Relaxed structures from a DFT study of an O vacancy near the interface of amorphous Al2O3 on amorphous InGa3Zn2O8

They can include metastable forms and reference structures, such as a clean host or a free molecule. Learned potentials proposed many of the starting structures, and made any amorphous part.

A periodic cell (Al104Ga60In20O315Zn40, charge +1, net moment 1 μB), relaxed in HSE06:
539
Lattice="11 11 0 -11 11 0 0 0 25.3497" pbc="T T T"
Ga -2.634 3.936 0.221
O -3.131 9.357 0.23
Ga -2.623 14.976 0.242
O 7.83 9.366 0.259
O 0.313 9.878 0.319
O 0.269 20.907 0.282
In 2.507 3.871 0.383
In 2.537 14.863 0.411
O -5.383 7.184 0.718
Zn -3.477 11.297 0.712
Zn 7.5 11.309 0.695
Zn 3.605 11.546 0.706
Zn -7.425 11.674 0.67
Ga 3.465 7.304 0.8
O 5.46 7.315 0.818
Ga -1.413 9.088 0.928
Ga -1.431 20.088 0.929
Ga -5.502 16.137 0.981
Ga 5.541 16.234 0.95
Ga 3.432 18.317 0.976
O -2.058 5.5 1.13
O 3.663 5.465 1.106
O 3.682 16.448 1.123
In -0.029 6.183 1.189
O 1.594 7.674 1.156
O -5.234 14.156 1.191
O 5.791 14.187 1.206
O -2.042 16.504 1.188
In -0.016 17.192 1.249
O 1.506 18.715 1.172
O -2.015 2.873 1.604
O 3.001 13.228 1.649
O -2.028 13.867 1.599
Zn -0.082 13.883 1.648
O 0.339 1.015 1.734
Zn -0.067 2.903 1.67
O 0.342 12.004 1.737
O -8.027 13.305 1.666
O 3.391 9.861 1.779
O -7.732 10.132 1.758
Zn 1.486 9.569 1.929
Zn -9.569 9.683 1.888
O 8.983 10.561 2.136
O -2.011 10.527 2.158
O 6.255 11.349 2.204
O -4.711 11.365 2.219
O 0.745 4.526 2.338
O -1.09 7.782 2.298
O 0.761 15.467 2.337
O -1.131 18.816 2.338
Ga -4.962 13.11 2.639
Ga 6.044 13.101 2.623
O -7.072 7.815 2.737
O -5.002 5.518 2.785
Zn -2.705 6.389 2.771
O -5.056 16.516 2.77
Zn -2.701 17.434 2.809
O -3.737 7.999 3.102
O 7.211 7.997 3.076
Ga -0.696 11.386 3.13
Ga 10.292 11.402 3.131
Ga 5.521 7.334 3.215
Zn -2.307 3.653 3.304
Ga -5.385 7.302 3.298
Zn -2.311 14.676 3.285
In 7.325 9.995 3.448
Ga 2.834 13.063 3.441
Ga -7.154 9.897 3.462
In -3.708 10.004 3.49
Ga 3.927 9.972 3.516
Ga -8.162 13.042 3.454
O 0.394 9.836 3.585
O 0.376 20.857 3.592
Ga -0.31 8.09 3.944
O -6.35 13.608 3.862
O 4.654 13.555 3.866
Zn 4.792 15.599 3.928
O 0.949 17.735 3.869
O 0.969 6.782 3.991
O 7.277 13.435 3.952
O -3.72 13.462 3.954
Zn -6.259 15.676 3.989
Ga -0.281 19.095 3.964
Ga 1.281 4.868 4.07
O 2.864 11.378 4.078
Ga 1.26 15.828 4.074
O -8.114 11.388 4.156
O -1.001 1.851 4.284
O -2.312 5.231 4.321
O -0.996 12.829 4.286
O -2.307 16.237 4.32
Zn 2.808 18.14 4.277
O -5.583 9.742 4.385
O 5.483 9.838 4.433
O 1.774 3.009 4.543
O 1.759 13.958 4.573
O 3.098 16.211 4.664
O 3.077 5.273 4.824
O 3.046 8.913 4.947
O -8.055 8.926 4.997
O -2.385 10.67 4.977
O 8.63 10.673 4.955
O -5.883 7.212 5.127
O 5.191 7.224 5.109
Zn 1.64 10.325 5.087
Zn -9.399 10.361 5.115
Ga -2.698 12.512 5.215
Ga 8.302 12.51 5.227
Zn 2.408 7.121 5.28
O -1.034 8.035 5.594
Ga -5.521 13.48 5.564
Ga 5.476 13.454 5.577
O -5.091 15.281 5.644
O 5.896 15.259 5.638
O -0.969 19.018 5.633
O 0.511 4.715 5.815
O 0.52 15.703 5.811
Zn -0.313 2.937 5.869
Ga 4.735 8.848 5.946
Zn -0.309 13.918 5.871
Ga -6.406 8.838 5.958
O -4.375 12.16 6.106
In -3.205 4.968 6.23
O 6.647 12.173 6.151
In -3.186 15.977 6.222
Zn 4.835 5.903 6.442
Zn 4.8 16.885 6.427
O -2.245 2.848 6.512
In 2.439 3.867 6.528
Zn -0.322 6.361 6.51
O -2.246 13.833 6.516
In 2.44 14.88 6.513
Zn -0.251 17.337 6.594
In -1.906 9.559 6.732
In 9.103 9.56 6.704
O 0.649 10.31 6.684
O 4.028 13.433 6.738
O -6.952 13.459 6.742
O 0.578 21.301 6.696
O -6.488 10.432 6.974
O 4.553 10.427 6.976
O 1.483 7.152 7.1
O -3.922 9.185 7.24
O 7.066 9.158 7.194
O 0.958 2.482 7.442
Ga -4.726 10.819 7.359
Ga 6.319 10.821 7.408
O -1.802 5.707 7.475
O 0.957 13.505 7.458
O -1.801 16.706 7.482
O 1.33 18.068 7.475
O -4.69 6.02 7.655
O 4.254 8.02 7.746
Ga 0.911 8.757 7.729
Zn 1.495 11.647 7.746
O 3.626 16.092 7.738
O -4.673 17.012 7.681
O 3.622 5.116 7.751
O -6.782 8.037 7.768
Zn -9.508 11.604 7.771
Ga 0.853 19.758 7.777
O -2.087 11.223 8.136
O 8.811 11.229 8.105
O -0.822 8.669 8.369
Ga -6.56 12.922 8.448
Ga 4.422 12.909 8.45
In -2.951 13.198 8.502
In 8.032 13.208 8.499
O -0.89 19.837 8.466
Ga 3.874 9.763 8.634
Ga -7.147 9.775 8.657
O -4.875 12.159 8.69
O 6.105 12.167 8.72
Zn 2.862 17.698 8.716
Zn 2.956 6.71 8.757
In -4.831 7.826 8.788
In 6.201 7.826 8.789
O 2.077 9.404 8.936
O -8.965 9.519 8.912
O -7.852 11.734 8.876
O 3.136 11.692 8.854
Ga 5.436 15.83 8.94
O -3.885 3.991 9.039
Ga -5.539 15.827 8.963
O -3.869 14.98 9.069
Ga 0.367 2.737 9.216
Zn -2.22 5.113 9.246
Ga 0.383 13.754 9.238
Zn -2.209 16.118 9.254
O -1.352 3.211 9.541
O -5.536 9.701 9.624
O 5.489 9.699 9.605
O -1.342 14.208 9.55
O 4.473 14.292 9.645
O 0.252 0.869 9.683
O 0.285 11.879 9.706
O -6.513 14.3 9.652
Ga 9.586 10.946 9.805
O 1.601 3.946 9.854
Ga -1.482 7.897 9.888
Ga -1.397 11 9.863
O 1.609 14.967 9.868
Ga -1.485 18.912 9.931
O -6.139 6.295 9.966
O 4.859 6.3 9.979
O -3.21 7.335 9.961
O -3.207 18.327 9.985
O -0.946 6.221 10.374
Zn -9.07 11.045 10.362
Zn 1.944 11.021 10.354
O -0.935 17.235 10.386
O 2.053 6.907 10.576
Zn -4.723 11.244 10.566
Zn 6.287 11.246 10.579
O -2.794 12.042 10.587
O 8.215 12.021 10.574
O 2.106 17.912 10.646
Ga 3.081 3.341 10.834
Ga 3.084 14.349 10.845
O -1.175 9.472 10.943
O -1.195 20.481 10.993
In 0.712 5.378 11.204
In 0.732 16.406 11.223
O -8.015 9.797 11.34
O 2.993 9.787 11.343
O -8.557 12.741 11.509
O 2.452 12.74 11.505
In -1.841 2.597 11.697
Zn -3.148 6.321 11.736
In -1.837 13.627 11.701
Ga 4.483 6.342 11.795
Zn -3.124 17.328 11.761
Ga 4.447 17.363 11.772
Ga 2.205 8.257 11.865
Ga 2.207 19.28 11.912
O 3.583 4.653 12.044
O -0.017 3.535 12.078
O -2.808 4.454 12.137
O -5.673 12.021 12.077
O 5.324 12.011 12.085
O -0.01 14.559 12.082
O 3.579 15.661 12.051
O -2.811 15.462 12.151
O -4.913 6.916 12.407
O 6.105 6.914 12.427
Zn -7.312 11.142 12.54
Zn 3.681 11.138 12.548
O -0.697 1.05 12.817
Ga 1.08 1.526 12.801
Ga -1.128 9.099 12.816
O -0.698 12.064 12.793
Ga 1.082 12.537 12.79
O -2.495 7.861 12.94
Ga -1.126 20.116 12.855
O 3.494 7.445 12.961
O 0.636 8.31 12.963
O 3.508 18.465 12.987
O -2.481 18.857 12.975
O 0.64 19.33 13.005
O 0.679 5.636 13.294
O 0.671 16.655 13.316
Ga -4.795 12.853 13.422
Ga 6.202 12.852 13.425
Ga -4.251 8.245 13.54
O -9.015 11.053 13.521
O 1.972 11.055 13.516
Ga 6.765 8.246 13.562
O -2.953 13.104 13.623
O 8.045 13.1 13.618
O -4.993 14.66 13.697
O 6.009 14.661 13.696
Al -3.163 4.093 13.831
Al 0.159 4.055 13.849
O -4.425 10.036 13.792
O 6.581 10.036 13.802
Zn -6.872 15.119 13.783
Al -3.166 15.095 13.843
Zn 4.135 15.135 13.787
Al 0.163 15.069 13.86
O 1.383 2.786 14.041
O 1.383 13.791 14.039
Al 0.726 7.061 14.262
Al 0.725 18.073 14.296
O -1.27 10.027 14.401
O 9.728 10.026 14.448
O -1.458 4.024 14.594
Ga -1.542 11.947 14.565
Ga 9.458 11.942 14.582
O -1.459 15.031 14.6
O -3.483 5.61 14.796
Al -7.234 7.503 14.83
Al 3.758 7.5 14.815
O -3.488 16.611 14.805
O 4.221 5.706 15.014
O 4.225 16.71 15.027
O -5.203 7.616 15.099
O 5.788 7.614 15.1
O -7.59 9.304 15.102
O 3.398 9.302 15.086
O -5.458 12.359 15.132
O 5.537 12.361 15.134
Al -8.954 10.474 15.157
Al 2.034 10.477 15.152
O 2.111 6.814 15.265
O -0.651 7.288 15.302
Al -4.499 10.84 15.328
Al 6.498 10.844 15.336
O 2.118 17.818 15.286
O -0.646 18.288 15.345
O 3.328 3.433 15.519
O 3.328 14.437 15.521
Al -5.1 5.795 15.63
Al -5.108 16.793 15.633
Al -2.205 6.497 15.734
Al -2.207 17.498 15.742
Al 1.514 2.512 15.819
Al 1.513 13.518 15.816
O -0.426 1.911 15.876
O 0.85 4.296 15.862
Al 2.553 5.134 15.851
Al -1.019 9.002 15.895
O -2.901 11.369 15.911
O 8.091 11.38 15.918
O -0.431 12.914 15.865
O 0.854 15.3 15.864
Al 2.558 16.137 15.865
Al -1.016 20.001 15.95
O 0.698 9.663 16.039
O 2.33 11.96 16.05
O 0.716 20.657 16.044
O -2.689 8.226 16.091
O -8.661 11.957 16.054
O -2.702 19.222 16.096
Al -6.166 13.702 16.178
Al 4.833 13.706 16.177
Al -1.128 3.573 16.377
Al -1.136 14.571 16.381
O -5.219 9.802 16.53
O 5.77 9.803 16.532
O -5.137 15.132 16.491
O 5.867 15.133 16.49
Al -4.361 8.218 16.741
Al 6.626 8.215 16.742
Al -6.885 9.355 16.746
Al 4.102 9.355 16.732
O -1.937 5.192 16.934
O -1.947 16.189 16.94
O -2.825 2.884 16.96
O -6.892 7.643 17.02
O 4.1 7.642 17.001
O -2.833 13.878 16.959
O -4.24 6.38 17.174
O -4.254 17.377 17.181
Al -3.609 4.432 17.361
Al -3.614 15.427 17.366
Al -2.94 12.215 17.472
Al 8.061 12.225 17.477
O 2.644 5.303 17.594
O -8.039 10.201 17.648
O 2.947 10.198 17.636
O 2.649 16.305 17.61
O -6.597 12.955 17.674
O 4.395 12.952 17.668
O 1.638 2.577 17.767
Al 1.192 9.63 17.776
O 1.634 13.581 17.767
Al 1.21 20.631 17.774
Al -8.223 12.033 17.915
Al 2.767 12.031 17.912
Al 2.933 6.972 18.132
O -0.708 9.131 18.14
O -0.722 20.131 18.111
O -0.574 3.487 18.193
O 1.485 7.963 18.235
O -0.581 14.486 18.197
Al 2.938 17.976 18.15
O 1.484 18.966 18.241
Al 1.283 4.341 18.347
O -4.365 11.628 18.335
O 6.633 11.634 18.33
Al 1.282 15.343 18.355
Al 0.025 1.816 18.528
O -4.07 8.539 18.469
O 6.925 8.537 18.469
O -1.538 11.832 18.481
O 9.459 11.831 18.486
Al 0.023 12.82 18.533
O 0.223 5.741 18.621
O -10.008 11.223 18.583
O 0.993 11.231 18.584
O 0.219 16.74 18.617
Al -3.659 6.838 18.932
Al -3.654 17.836 18.927
Al -1.44 5.072 18.951
Al -0.163 7.454 18.957
Al -1.442 16.071 18.957
Al -0.158 18.45 18.959
O -3.4 4.79 19.083
O -1.914 6.872 19.074
O -3.398 15.788 19.089
O -1.911 17.876 19.075
Al -5.764 12.565 19.221
Al 5.225 12.566 19.213
Al -1.445 10.268 19.347
Al 9.548 10.261 19.344
Al -4.529 10.07 19.384
Al 6.47 10.08 19.366
O -6.186 9.366 19.648
O 4.816 9.375 19.631
O 3.575 6.783 19.744
O -7.504 11.943 19.67
O 3.49 11.944 19.666
O 3.552 17.798 19.776
O 2.001 4.243 20.064
O -4.947 6.447 20.095
O 6.069 6.449 20.101
O 6.049 13.92 20.139
O 1.981 15.248 20.079
O 0.576 1.912 20.242
O -2.942 10.083 20.219
O 8.048 10.073 20.218
O 0.571 12.919 20.248
O -4.949 13.927 20.155
Al -9.927 11.162 20.474
Al 1.077 11.177 20.48
Al -4.754 15.713 20.542
Al 6.233 15.708 20.526
Al -6.005 7.84 20.63
Al 5.001 7.843 20.588
O -8.813 9.752 20.595
O 2.183 9.763 20.593
O -5.181 11.476 20.627
O 5.81 11.47 20.619
O -1.136 4.712 20.678
O 0.254 7.521 20.68
Al -7.136 10.475 20.669
Al 3.865 10.478 20.665
O -1.145 15.724 20.689
O 0.261 18.523 20.683
Al 3.039 5.507 20.811
O -0.475 10.364 20.78
Al 3.026 16.504 20.828
O -0.477 21.344 20.776
Al 1.411 3.039 21.239
Al 1.39 14.048 21.258
O 4.465 4.633 21.428
O 4.453 15.605 21.402
Al 0.125 5.84 21.518
Al 1.797 8.165 21.514
Al -4.331 12.824 21.492
Al 6.662 12.822 21.478
Al 0.108 16.857 21.536
Al 1.809 19.161 21.533
O -4.668 8.603 21.606
O 6.311 8.592 21.628
O 3.676 8.199 21.822
O 1.882 6.268 21.895
O -7.326 8.198 21.88
Al -3.303 9.576 21.88
Al 7.682 9.576 21.884
O 1.87 17.261 21.921
O -3.734 4.881 22.036
O -2.661 13.361 22.005
O 8.333 13.355 21.974
Al -2.05 4.216 22.14
O -3.74 15.899 22.071
Al -2.041 15.242 22.172
O -9.909 11.415 22.27
O 1.09 11.426 22.284
O -8.22 13.451 22.259
O 2.76 13.457 22.276
O 0.511 3.99 22.38
O 0.479 14.994 22.4
O -6.999 10.93 22.476
O 3.997 10.937 22.476
Al -0.295 10.198 22.584
Al -0.293 21.188 22.589
O -1.818 9.065 22.712
Al -6.774 14.389 22.664
Al 4.22 14.383 22.661
O -1.832 20.068 22.723
O -1.122 6.036 22.773
O -3.803 11.1 22.847
O 7.196 11.112 22.84
O 5.695 13.421 22.85
O -1.164 17.06 22.772
O -5.291 13.447 22.856
O 0.886 8.852 23.015
Al -8.433 11.82 23.035
O 0.896 19.842 23.039
Al 2.566 11.822 23.054
Al -4.347 5.774 23.445
O -5.915 6.403 23.439
Al 4.31 7.983 23.409
O 5.082 6.457 23.539
Al -1.668 7.483 23.535
Al -6.71 7.919 23.478
Al -5.536 10.796 23.506
Al 5.467 10.853 23.502
Al -2.478 12.35 23.477
Al 8.525 12.374 23.463
Al -4.359 16.799 23.476
Al -1.701 18.494 23.567
O -1.679 3.767 23.936
O -0.972 11.465 23.897
O 10.026 11.49 23.874
Al 0.085 3.977 24.047
O -3.335 7.115 24.031
O -1.674 14.798 23.972
O -5.536 9.143 24.142
O 5.444 9.194 24.138
Al 0.097 14.96 24.078
O -3.371 18.142 24.098
O -6.877 14.489 24.426
O 4.118 14.483 24.42
O 2.937 8.058 24.526
O 2.959 19.028 24.635
Al 1.127 8.414 24.744
O 2.174 11.503 24.714
O -8.856 11.564 24.689
O -4.305 4.588 24.83
Al -5.239 13.546 24.766
Al 5.756 13.589 24.781
Al 1.121 19.402 24.778
O -5.837 11.835 24.9
O 5.169 11.854 24.923
O -3.429 12.895 24.873
O 7.575 12.91 24.869
O -4.302 15.64 24.882
O 0.979 5.158 24.984
O -0.637 7.716 24.974
O 0.973 16.137 25.029
O -0.67 18.719 24.995
O 0.57 2.615 25.069
Al -4.346 8.188 25.056
Al 6.589 8.229 25.091
O 0.593 13.578 25.059
Al 0.436 0.763 25.221
Al 0.462 11.736 25.241
